Relaxed structures from a DFT study of interstitial C near the interface of SiO2 on the polar faces of 4H-SiC

They can include metastable forms and reference structures, such as a clean host or a free molecule. Learned potentials proposed many of the starting structures, and made any amorphous part.

A periodic cell (C92H8O63Si120, charge -1, net moment 1 μB), relaxed in HSE06:
283
Lattice="11.0972 0 0 -0.4268 11.089 0 -0.8096 0.6209 25.9901" pbc="T T T"
C 4.061 4.649 0.502
C 3.17 7.641 0.627
C 7.968 1.062 0.736
C 4.936 1.65 0.655
C 0.973 5.315 0.727
C 6.158 6.879 0.703
C 8.277 9.046 0.708
C 10.854 0.128 0.778
C 1.89 2.397 0.767
C 10.017 3.068 0.799
C 7.037 3.907 0.779
C 9.189 6.084 0.808
C 0.187 8.306 0.808
C 5.307 9.834 0.787
C 2.321 10.577 0.767
Si 3.63 2.914 1.241
Si 2.755 5.868 1.175
Si 5.739 5.145 1.294
Si 4.879 8.103 1.335
Si 1.899 8.835 1.35
Si 7.037 10.343 1.278
Si 1.464 0.678 1.391
Si 6.601 2.192 1.355
Si 0.611 3.595 1.394
Si 8.741 4.337 1.396
Si -0.221 6.601 1.441
Si 7.857 7.337 1.353
Si 9.986 9.514 1.386
Si 4.038 11.06 1.37
Si 9.637 1.381 1.507
C 2.758 5.862 3.12
C 6.602 2.171 3.235
C 3.628 2.918 3.161
C 5.734 5.131 3.189
C 7.883 7.338 3.231
C 4.884 8.091 3.213
C 1.913 8.824 3.232
C 7.042 10.332 3.19
C 4.042 11.055 3.242
C 1.477 0.686 3.263
C 9.611 1.406 3.334
C 0.627 3.627 3.264
C 8.743 4.378 3.262
C -0.213 6.591 3.289
C 10.008 9.539 3.261
Si 5.318 3.408 3.841
Si 2.349 4.146 3.822
Si 4.455 6.36 3.822
Si 6.599 8.591 3.834
Si 6.179 0.448 3.862
Si 3.193 1.198 3.86
Si 0.22 1.914 3.925
Si 8.309 2.653 3.889
Si 10.454 4.863 3.894
Si 7.444 5.614 3.854
Si 1.506 7.091 3.853
Si 9.589 7.822 3.891
Si 3.615 9.326 3.867
Si 0.628 10.045 3.884
Si 8.735 10.769 3.901
C 6.182 0.439 5.746
C 5.324 3.404 5.733
C 2.354 4.15 5.724
C 7.452 5.618 5.738
C 4.463 6.364 5.718
C 1.506 7.096 5.742
C 6.6 8.587 5.726
C 3.197 1.196 5.753
C 0.215 1.918 5.792
C 8.313 2.654 5.759
C 10.457 4.872 5.765
C 9.596 7.828 5.766
C 3.619 9.326 5.753
C 0.634 10.051 5.771
C 8.737 10.775 5.773
Si 1.497 0.69 6.407
Si 9.593 1.417 6.384
Si 6.602 2.162 6.365
Si 3.623 2.919 6.38
Si 0.654 3.651 6.381
Si 8.741 4.384 6.367
Si 5.739 5.135 6.357
Si 2.774 5.867 6.383
Si -0.202 6.601 6.371
Si 7.874 7.351 6.36
Si 4.894 8.086 6.367
Si 1.921 8.82 6.392
Si 10.024 9.553 6.4
Si 7.028 10.299 6.391
Si 4.049 11.048 6.391
C 9.595 1.415 8.247
C 6.605 2.158 8.231
C 8.75 4.385 8.235
C 5.738 5.141 8.232
C -0.195 6.609 8.239
C 7.873 7.361 8.228
C 1.499 0.694 8.288
C 3.625 2.919 8.262
C 0.663 3.652 8.251
C 2.773 5.868 8.275
C 4.897 8.085 8.25
C 1.924 8.822 8.274
C 10.03 9.561 8.275
C 7.033 10.304 8.27
C 4.052 11.048 8.278
Si 10.057 3.13 8.843
Si 7.009 3.89 8.821
Si 9.177 6.145 8.815
Si 7.889 0.943 8.902
Si 4.905 1.697 8.909
Si 1.931 2.425 8.929
Si 4.047 4.634 8.92
Si 1.067 5.37 8.912
Si 6.174 6.86 8.891
Si 3.203 7.591 8.922
Si 0.216 8.328 8.905
Si 8.316 9.074 8.901
Si 5.329 9.8 8.91
Si 2.349 10.545 8.925
Si -0.643 11.291 8.911
C 10.069 3.119 10.696
C 7.007 3.891 10.661
C 9.175 6.156 10.653
C 7.894 0.948 10.8
C 4.917 1.719 10.79
C 1.933 2.435 10.827
C 4.051 4.636 10.82
C 1.062 5.364 10.812
C 6.173 6.864 10.784
C 3.204 7.587 10.822
C 0.215 8.322 10.787
C 8.321 9.075 10.788
C 5.333 9.794 10.791
C 2.352 10.543 10.81
C -0.642 11.302 10.793
Si 8.753 4.389 11.074
Si 1.505 0.705 11.43
Si 9.601 1.447 11.439
Si 6.63 2.208 11.415
Si 5.785 5.122 11.385
Si -0.248 6.588 11.385
Si 7.893 7.332 11.381
Si 1.92 8.812 11.449
Si 10.042 9.573 11.403
Si 7.033 10.302 11.424
Si 4.074 11.075 11.405
Si 3.628 2.918 11.521
Si 0.621 3.638 11.459
Si 2.774 5.862 11.459
Si 4.898 8.092 11.485
C 8.764 4.386 12.792
C 4.181 11.355 13.173
C 1.489 0.716 13.272
C 6.694 2.268 13.332
C 5.84 5.1 13.263
C -0.306 6.538 13.272
C 7.905 7.307 13.272
C 1.839 8.731 13.315
C 10.056 9.589 13.273
C 7.046 10.3 13.309
C 9.581 1.475 13.394
C 0.569 3.64 13.406
C 2.772 5.871 13.357
C 4.91 8.037 13.438
C 3.592 2.988 13.476
Si 8.388 2.93 13.836
Si 10.207 4.816 13.827
Si 7.655 5.468 13.776
Si 9.606 7.845 13.828
Si 6.262 0.546 13.879
Si 5.367 3.43 13.941
Si 4.555 6.271 13.928
Si 1.374 7.03 13.904
Si 0.685 10.085 13.908
Si 8.752 10.791 13.914
Si 0.208 1.881 13.987
Si 2.257 4.206 14.04
Si 6.652 8.557 13.958
Si 3.17 1.194 14.065
Si 3.445 8.929 14.272
C 3.55 10.663 14.318
C 8.74 4.436 15.109
H 1.181 7.009 15.354
O 6.151 0.534 15.508
O 9.548 7.956 15.463
O 0.772 10.293 15.547
O 8.744 10.523 15.549
O 5.564 3.595 15.58
O 4.741 6.078 15.563
O 6.995 8.575 15.588
O 2.727 1.524 15.672
O 0.228 1.616 15.655
O 1.953 4.484 15.653
O 3.141 8.349 15.76
Si 8.495 9.013 16.106
Si 1.48 0.667 16.237
H 8.723 4.465 16.194
Si 5.149 4.837 16.52
Si 6.179 0.713 17.092
H 10.3 1.667 17.05
Si 2.34 4.949 17.147
Si 2.932 8.007 17.305
O 7.418 1.7 17.383
O 3.85 4.43 17.4
O 2.282 6.536 17.417
O 4.855 1.437 17.707
O 6.214 5.241 17.666
O 8.756 8.942 17.678
O 5.91 10.323 17.768
O 1.216 11.487 17.833
O 9.995 1.53 17.962
O 4.409 8.065 17.955
O 1.961 9.008 18.124
O 1.445 4.277 18.314
Si 8.583 2.127 18.4
O 8.675 3.755 18.491
Si 5.517 9.007 18.634
O 8.941 6.466 18.719
Si 8.378 7.979 18.91
Si 1.45 10.309 18.937
O 6.767 8.044 18.983
Si 4.57 2.152 19.134
Si 5.859 4.987 19.258
O 3.014 2.484 19.401
O 5.483 3.429 19.424
Si 8.683 5.045 19.468
Si 1.86 3.553 19.703
O 0.047 10.074 19.696
O 8.172 1.461 19.816
H 4.806 5.863 19.764
O 4.922 9.51 20.039
O 7.212 5.198 20.129
O 2.54 10.617 20.129
O 5.041 1.084 20.241
O 9.023 8.603 20.244
O 0.522 2.864 20.302
O 9.797 4.793 20.608
Si 4.078 10.721 20.66
Si 10.062 9.692 20.822
O 2.38 4.603 20.863
Si 8.648 1.155 21.312
Si -0.537 3.555 21.325
O 9.213 10.963 21.355
O 9.492 2.456 21.797
O 1.054 6.685 21.754
O -0.258 8.999 22.065
O 7.319 0.926 22.225
Si 1.633 5.224 22.164
O 4.484 10.676 22.232
O 0.379 4.222 22.508
Si 0.201 7.629 22.753
Si 5.595 11.517 23.072
O 9.979 6.788 23.215
O 2.531 5.478 23.491
O 5.208 1.564 23.85
O 1.16 7.925 24.03
O 8.829 4.474 24.127
O 4.136 3.712 24.241
O 5.066 6.014 24.31
O 3.937 8.208 24.278
O 6.681 8.257 24.297
O 2.374 10.134 24.344
O 6.146 10.65 24.307
O 2.618 1.605 24.384
O 9.774 2.053 24.352
O 8.7 10.405 24.355
O -0.003 11.258 24.351
Si 9.597 5.885 24.489
Si 3.677 5.184 24.604
Si 4.075 2.217 24.766
Si 5.317 7.532 24.828
Si 2.44 8.58 24.769
Si 7.311 9.689 24.848
Si 1.496 11.34 24.918
Si 9.633 11.645 24.91
Si 8.801 3.137 25.07
O 7.452 2.157 25.349
O -0.092 5.681 25.306
O 8.564 6.78 25.366
H 0.997 3.026 25.663
H 6.259 4.515 25.675
H -0.643 8.883 25.704
H 4.468 10.468 25.685

A periodic cell (C92H8O63Si120, charge -1, net moment 1 μB), relaxed in HSE06:
283
Lattice="11.0972 0 0 -0.4268 11.089 0 -0.8096 0.6209 25.9901" pbc="T T T"
C 4.06 4.644 0.5
C 3.169 7.636 0.625
C 7.967 1.057 0.734
C 4.935 1.645 0.653
C 0.972 5.31 0.725
C 6.157 6.874 0.701
C 8.276 9.041 0.706
C 10.854 0.122 0.776
C 1.889 2.392 0.765
C 10.016 3.063 0.797
C 7.036 3.902 0.777
C 9.188 6.079 0.806
C 0.186 8.301 0.806
C 5.306 9.829 0.785
C 2.32 10.572 0.765
Si 3.629 2.909 1.239
Si 2.754 5.863 1.173
Si 5.738 5.14 1.292
Si 4.878 8.098 1.333
Si 1.898 8.83 1.348
Si 7.037 10.338 1.276
Si 1.463 0.673 1.389
Si 6.601 2.187 1.353
Si 0.61 3.59 1.392
Si 8.74 4.332 1.394
Si -0.222 6.596 1.439
Si 7.856 7.332 1.351
Si 9.985 9.509 1.384
Si 4.037 11.055 1.368
Si 9.636 1.376 1.505
C 2.757 5.857 3.118
C 6.602 2.166 3.233
C 3.627 2.913 3.159
C 5.733 5.126 3.188
C 7.882 7.332 3.229
C 4.883 8.086 3.212
C 1.912 8.819 3.23
C 7.041 10.327 3.188
C 4.041 11.05 3.24
C 1.476 0.681 3.261
C 9.61 1.401 3.332
C 0.626 3.622 3.263
C 8.742 4.372 3.26
C -0.214 6.586 3.287
C 10.007 9.533 3.259
Si 5.317 3.403 3.84
Si 2.348 4.141 3.82
Si 4.454 6.355 3.82
Si 6.598 8.585 3.832
Si 6.178 0.443 3.86
Si 3.193 1.193 3.858
Si 0.219 1.909 3.923
Si 8.308 2.648 3.887
Si 10.453 4.858 3.892
Si 7.444 5.609 3.852
Si 1.505 7.086 3.851
Si 9.588 7.817 3.889
Si 3.614 9.321 3.865
Si 0.627 10.04 3.882
Si 8.734 10.764 3.899
C 6.181 0.433 5.744
C 5.324 3.399 5.731
C 2.353 4.145 5.722
C 7.451 5.613 5.737
C 4.462 6.359 5.716
C 1.505 7.09 5.74
C 6.599 8.582 5.724
C 3.196 1.191 5.751
C 0.214 1.913 5.79
C 8.312 2.649 5.757
C 10.456 4.866 5.763
C 9.595 7.823 5.764
C 3.618 9.32 5.751
C 0.634 10.046 5.77
C 8.736 10.77 5.771
Si 1.496 0.685 6.405
Si 9.592 1.411 6.382
Si 6.601 2.157 6.364
Si 3.622 2.914 6.378
Si 0.653 3.645 6.379
Si 8.74 4.379 6.365
Si 5.738 5.13 6.356
Si 2.773 5.862 6.382
Si -0.203 6.596 6.369
Si 7.873 7.345 6.359
Si 4.893 8.081 6.365
Si 1.92 8.815 6.39
Si 10.023 9.548 6.398
Si 7.027 10.294 6.389
Si 4.048 11.043 6.389
C 9.594 1.409 8.245
C 6.604 2.153 8.229
C 0.662 3.646 8.249
C 8.749 4.38 8.233
C 5.737 5.136 8.23
C -0.196 6.604 8.237
C 7.872 7.356 8.226
C 4.896 8.079 8.248
C 1.498 0.689 8.286
C 3.624 2.913 8.261
C 2.772 5.862 8.273
C 1.923 8.816 8.272
C 10.029 9.556 8.273
C 7.032 10.299 8.268
C 4.051 11.043 8.276
Si 10.057 3.125 8.841
Si 7.008 3.885 8.819
Si 9.176 6.14 8.813
Si 7.888 0.938 8.901
Si 4.905 1.692 8.907
Si 1.931 2.42 8.927
Si 4.046 4.629 8.919
Si 1.066 5.364 8.91
Si 6.173 6.855 8.889
Si 3.202 7.586 8.92
Si 0.215 8.323 8.903
Si 8.315 9.069 8.9
Si 5.328 9.795 8.908
Si 2.348 10.54 8.923
Si -0.644 11.286 8.909
C 10.068 3.113 10.694
C 7.006 3.886 10.659
C 9.174 6.151 10.651
C 7.893 0.943 10.798
C 4.916 1.713 10.789
C 1.932 2.43 10.825
C 4.05 4.631 10.818
C 1.061 5.358 10.811
C 6.173 6.859 10.782
C 3.204 7.582 10.82
C 0.214 8.317 10.785
C 8.32 9.07 10.787
C 5.332 9.789 10.789
C 2.35 10.537 10.808
C -0.643 11.297 10.791
Si 8.752 4.384 11.072
Si 1.504 0.7 11.429
Si 9.6 1.442 11.437
Si 6.629 2.203 11.413
Si 5.784 5.117 11.383
Si -0.249 6.582 11.383
Si 7.892 7.327 11.379
Si 1.919 8.807 11.447
Si 10.041 9.568 11.401
Si 7.032 10.297 11.422
Si 4.073 11.07 11.403
Si 3.627 2.913 11.52
Si 0.62 3.633 11.457
Si 2.773 5.857 11.458
Si 4.898 8.086 11.483
C 8.763 4.38 12.79
C 4.179 11.349 13.17
C 1.488 0.711 13.271
C 6.693 2.262 13.331
C 5.839 5.095 13.262
C -0.307 6.533 13.27
C 7.904 7.302 13.27
C 1.838 8.726 13.313
C 10.056 9.584 13.272
C 7.045 10.294 13.307
C 9.58 1.469 13.393
C 0.567 3.634 13.404
C 2.771 5.866 13.356
C 4.909 8.031 13.436
C 3.591 2.983 13.474
Si 8.387 2.925 13.834
Si 10.206 4.811 13.825
Si 7.655 5.463 13.774
Si 9.605 7.84 13.826
Si 6.26 0.54 13.877
Si 5.365 3.425 13.939
Si 4.554 6.266 13.927
Si 1.373 7.026 13.902
Si 0.685 10.08 13.906
Si 8.751 10.786 13.912
Si 0.207 1.875 13.985
Si 2.256 4.2 14.039
Si 6.651 8.551 13.956
Si 3.168 1.189 14.063
Si 3.444 8.924 14.271
C 3.55 10.658 14.317
C 8.739 4.431 15.107
H 1.178 7.007 15.352
O 6.15 0.528 15.507
O 9.547 7.95 15.461
O 0.771 10.287 15.545
O 8.743 10.517 15.547
O 5.563 3.589 15.579
O 4.741 6.073 15.561
O 6.994 8.569 15.586
O 2.726 1.519 15.67
O 0.227 1.61 15.654
O 1.952 4.478 15.651
O 3.141 8.344 15.759
Si 8.494 9.007 16.105
Si 1.479 0.661 16.235
H 8.722 4.459 16.192
Si 5.148 4.831 16.518
H 10.295 1.659 17.049
Si 6.176 0.707 17.091
Si 2.339 4.944 17.145
Si 2.932 8.002 17.303
O 7.412 1.696 17.384
O 3.849 4.425 17.398
O 2.281 6.531 17.414
O 4.85 1.428 17.706
O 6.213 5.235 17.665
O 8.755 8.935 17.677
O 5.909 10.317 17.767
O 1.215 11.482 17.831
O 9.988 1.519 17.959
O 4.407 8.059 17.954
O 1.96 9.003 18.122
O 1.445 4.272 18.313
Si 8.579 2.12 18.399
O 8.675 3.748 18.491
Si 5.516 9.001 18.633
O 8.939 6.459 18.718
Si 8.377 7.972 18.909
Si 1.449 10.303 18.935
O 6.766 8.038 18.983
Si 4.568 2.145 19.132
Si 5.857 4.98 19.256
O 3.012 2.479 19.4
O 5.481 3.422 19.42
Si 8.681 5.038 19.468
Si 1.858 3.548 19.701
O 0.046 10.068 19.694
O 8.169 1.456 19.816
H 4.804 5.856 19.762
O 4.92 9.504 20.038
O 7.21 5.191 20.128
O 2.538 10.611 20.127
O 5.04 1.078 20.24
O 9.022 8.597 20.242
O 0.521 2.86 20.301
O 9.795 4.788 20.608
Si 4.077 10.715 20.659
Si 10.06 9.687 20.82
O 2.379 4.597 20.862
Si 8.647 1.149 21.311
Si -0.538 3.55 21.324
O 9.212 10.957 21.353
O 9.49 2.45 21.796
O 1.053 6.679 21.753
O -0.259 8.994 22.064
O 7.318 0.92 22.224
Si 1.632 5.218 22.163
O 4.483 10.671 22.231
O 0.378 4.216 22.507
Si 0.2 7.623 22.751
Si 5.594 11.512 23.071
O 9.978 6.783 23.214
O 2.53 5.472 23.49
O 5.207 1.559 23.849
O 1.159 7.92 24.029
O 8.829 4.469 24.125
O 4.136 3.707 24.239
O 5.065 6.009 24.308
O 3.937 8.203 24.276
O 6.681 8.252 24.295
O 2.373 10.129 24.342
O 6.145 10.644 24.306
O -0.004 11.252 24.349
O 2.617 1.6 24.382
O 9.774 2.048 24.351
O 8.699 10.4 24.353
Si 9.596 5.88 24.488
Si 3.676 5.179 24.602
Si 4.074 2.212 24.764
Si 5.316 7.527 24.826
Si 2.439 8.575 24.767
Si 7.31 9.683 24.846
Si 1.495 11.335 24.916
Si 9.632 11.64 24.908
Si 8.8 3.132 25.068
O 7.451 2.152 25.347
O -0.093 5.676 25.304
O 8.563 6.775 25.364
H 0.996 3.022 25.661
H 6.258 4.509 25.673
H -0.644 8.878 25.702
H 4.467 10.463 25.683

A periodic cell (C92H8O63Si120, charge -2), relaxed in HSE06:
283
Lattice="11.0972 0 0 -0.4268 11.089 0 -0.8096 0.6209 25.9901" pbc="T T T"
C 4.061 4.633 0.497
C 3.17 7.621 0.624
C 7.966 1.043 0.728
C 4.932 1.633 0.65
C 0.973 5.296 0.723
C 6.158 6.861 0.699
C 8.273 9.027 0.702
C 10.853 0.104 0.777
C 1.886 2.378 0.759
C 10.015 3.05 0.796
C 7.035 3.887 0.773
C 9.187 6.064 0.801
C 0.183 8.285 0.8
C 5.306 9.815 0.778
C 2.319 10.556 0.759
Si 3.626 2.897 1.236
Si 2.753 5.849 1.173
Si 5.738 5.127 1.293
Si 4.877 8.084 1.332
Si 1.895 8.814 1.344
Si 7.035 10.323 1.274
Si 1.461 0.658 1.386
Si 6.599 2.173 1.35
Si 0.609 3.576 1.391
Si 8.738 4.318 1.393
Si -0.225 6.58 1.437
Si 7.856 7.317 1.35
Si 9.982 9.492 1.384
Si 4.035 11.04 1.364
Si 9.634 1.36 1.503
C 2.752 5.841 3.112
C 6.597 2.151 3.226
C 3.621 2.899 3.152
C 5.729 5.111 3.183
C 7.878 7.316 3.225
C 4.879 8.07 3.205
C 1.906 8.803 3.222
C 7.037 10.311 3.182
C 4.036 11.035 3.231
C 1.47 0.666 3.254
C 9.604 1.385 3.326
C 0.62 3.608 3.257
C 8.737 4.358 3.256
C -0.221 6.57 3.282
C 10.001 9.516 3.254
Si 5.311 3.387 3.837
Si 2.341 4.127 3.818
Si 4.448 6.338 3.818
Si 1.498 7.069 3.848
Si 6.593 8.57 3.831
Si 6.173 0.428 3.855
Si 3.186 1.179 3.852
Si 0.212 1.895 3.92
Si 8.302 2.633 3.886
Si 10.447 4.843 3.893
Si 7.438 5.594 3.853
Si 9.583 7.801 3.89
Si 3.608 9.305 3.859
Si 0.62 10.024 3.879
Si 8.729 10.748 3.897
C 6.174 0.418 5.732
C 3.185 1.175 5.738
C 5.314 3.383 5.723
C 2.341 4.13 5.713
C 7.442 5.597 5.733
C 4.452 6.339 5.707
C 1.494 7.07 5.73
C 6.591 8.565 5.717
C 3.608 9.302 5.737
C 0.201 1.9 5.78
C 8.304 2.634 5.75
C 10.445 4.851 5.76
C 9.586 7.807 5.762
C 0.623 10.03 5.76
C 8.729 10.755 5.764
Si 1.482 0.673 6.395
Si 9.581 1.396 6.385
Si 6.593 2.141 6.359
Si 3.609 2.899 6.371
Si 0.642 3.629 6.381
Si 8.729 4.362 6.37
Si 5.728 5.111 6.357
Si 2.763 5.844 6.381
Si -0.214 6.579 6.372
Si 7.864 7.33 6.362
Si 4.883 8.062 6.358
Si 1.909 8.794 6.379
Si 10.014 9.533 6.401
Si 7.02 10.279 6.385
Si 4.038 11.026 6.377
C 9.578 1.393 8.245
C 6.594 2.137 8.215
C 3.606 2.901 8.242
C 0.648 3.629 8.247
C 8.734 4.363 8.233
C 5.725 5.116 8.227
C -0.209 6.586 8.236
C 7.86 7.339 8.225
C 4.883 8.056 8.231
C 1.907 8.791 8.248
C 4.036 11.024 8.249
C 1.477 0.679 8.263
C 2.759 5.844 8.267
C 10.016 9.54 8.272
C 7.022 10.284 8.253
Si 10.042 3.108 8.847
Si 6.993 3.863 8.83
Si 9.162 6.122 8.821
Si 7.868 0.921 8.909
Si 4.89 1.681 8.883
Si 1.919 2.401 8.926
Si 4.034 4.609 8.921
Si 1.054 5.347 8.913
Si 6.161 6.836 8.89
Si 3.189 7.57 8.915
Si 0.204 8.306 8.906
Si 8.298 9.054 8.906
Si 5.319 9.772 8.884
Si 2.319 10.52 8.883
Si -0.658 11.272 8.914
C 4.892 1.696 10.735
C 10.053 3.096 10.695
C 6.987 3.855 10.667
C 9.161 6.131 10.656
C 5.321 9.757 10.742
C 2.305 10.511 10.731
C 7.868 0.924 10.803
C 1.919 2.408 10.823
C 4.036 4.608 10.816
C 1.05 5.34 10.809
C 6.159 6.839 10.776
C 3.189 7.568 10.811
C 0.202 8.3 10.786
C 8.297 9.058 10.788
C -0.658 11.284 10.793
Si 8.73 4.361 11.083
Si 4.033 11.027 11.303
Si 1.504 0.672 11.428
Si 9.576 1.423 11.444
Si 6.583 2.158 11.448
Si 5.771 5.097 11.387
Si -0.258 6.567 11.39
Si 7.877 7.313 11.383
Si 1.913 8.812 11.437
Si 10.02 9.553 11.401
Si 6.989 10.287 11.442
Si 3.623 2.873 11.523
Si 0.609 3.613 11.46
Si 2.764 5.842 11.456
Si 4.886 8.079 11.476
C 8.751 4.359 12.8
C 4.124 11.369 12.98
C 1.508 0.68 13.281
C 5.823 5.101 13.264
C -0.292 6.534 13.276
C 7.895 7.286 13.273
C 1.878 8.788 13.312
C 10.025 9.572 13.267
C 6.985 10.281 13.318
C 9.566 1.454 13.39
C 6.641 2.225 13.356
C 0.564 3.618 13.406
C 2.767 5.862 13.351
C 4.896 8.047 13.419
C 3.595 2.964 13.481
Si 8.342 2.894 13.846
Si 10.199 4.795 13.829
Si 7.643 5.45 13.774
Si 9.596 7.825 13.825
Si 5.363 3.421 13.94
Si 4.542 6.29 13.918
Si 1.405 7.064 13.896
Si 0.652 10.07 13.899
Si 8.696 10.779 13.911
Si 6.095 0.455 14.002
Si 0.205 1.851 13.978
Si 2.258 4.187 14.037
Si 6.637 8.548 13.956
Si 3.244 1.14 14.053
Si 3.507 9.096 14.259
C 3.962 10.792 14.431
C 8.729 4.419 15.111
H 1.205 7.05 15.344
O 9.542 7.926 15.462
O 0.753 10.266 15.543
O 8.764 10.495 15.541
O 6.603 0.741 15.579
O 2.695 1.476 15.649
O 0.197 1.595 15.648
O 5.549 3.619 15.581
O 4.735 6.112 15.558
O 6.993 8.554 15.592
O 1.956 4.492 15.652
O 3.143 8.45 15.73
Si 8.495 8.996 16.097
Si 1.452 0.648 16.222
H 8.713 4.457 16.197
Si 5.154 4.868 16.507
H 10.249 1.652 17.002
Si 6.25 0.812 17.119
Si 2.353 5.001 17.128
Si 2.956 8.071 17.261
O 3.857 4.476 17.403
O 2.316 6.592 17.372
O 7.328 1.895 17.63
O 4.836 1.461 17.659
O 6.232 5.261 17.653
O 8.776 8.945 17.672
O 5.951 10.403 17.791
O 1.182 11.49 17.827
O 9.961 1.513 17.92
O 4.435 8.136 17.913
O 1.979 9.031 18.134
O 1.454 4.357 18.314
Si 8.635 2.193 18.475
O 8.825 3.811 18.577
Si 5.534 9.072 18.612
O 8.963 6.522 18.805
Si 8.379 8.034 18.93
Si 1.453 10.329 18.934
O 6.769 8.092 18.984
Si 4.553 2.185 19.082
Si 5.859 5.016 19.239
O 2.988 2.502 19.362
O 5.43 3.477 19.421
Si 8.709 5.097 19.541
Si 1.862 3.597 19.681
H 4.833 5.927 19.739
O 0.062 10.088 19.721
O 8.294 1.499 19.894
O 4.918 9.545 20.024
O 7.207 5.198 20.131
O 2.54 10.658 20.128
O 5.04 1.127 20.2
O 0.503 2.946 20.286
O 8.99 8.698 20.264
Si 4.087 10.767 20.634
O 9.779 4.869 20.733
O 2.412 4.617 20.859
Si 10.08 9.726 20.851
Si 8.719 1.19 21.39
Si -0.517 3.609 21.365
O 9.289 11.004 21.453
O 1.072 6.692 21.749
O 9.546 2.499 21.878
O -0.251 8.988 22.076
Si 1.675 5.241 22.16
O 4.507 10.728 22.207
O 7.363 0.957 22.268
O 0.437 4.236 22.538
Si 0.206 7.616 22.753
Si 5.618 11.534 23.073
O 9.986 6.772 23.213
O 2.571 5.517 23.482
O 5.228 1.568 23.869
O 1.157 7.906 24.038
O 8.839 4.453 24.123
O 4.105 3.695 24.229
O 5.091 5.988 24.318
O 3.94 8.176 24.275
O 6.684 8.239 24.293
O 2.382 10.108 24.339
O 6.144 10.629 24.294
O -0.001 11.229 24.35
O 2.624 1.574 24.374
O 9.787 2.033 24.369
O 8.7 10.386 24.356
Si 9.602 5.867 24.484
Si 3.688 5.176 24.605
Si 4.072 2.203 24.765
Si 5.324 7.511 24.828
Si 2.444 8.555 24.768
Si 7.308 9.673 24.844
Si 1.5 11.313 24.913
Si 9.638 11.62 24.914
Si 8.806 3.119 25.07
O 7.457 2.138 25.342
O -0.089 5.662 25.302
O 8.563 6.757 25.359
H 0.993 3.008 25.656
H 6.259 4.497 25.67
H -0.649 8.861 25.697
H 4.467 10.448 25.677
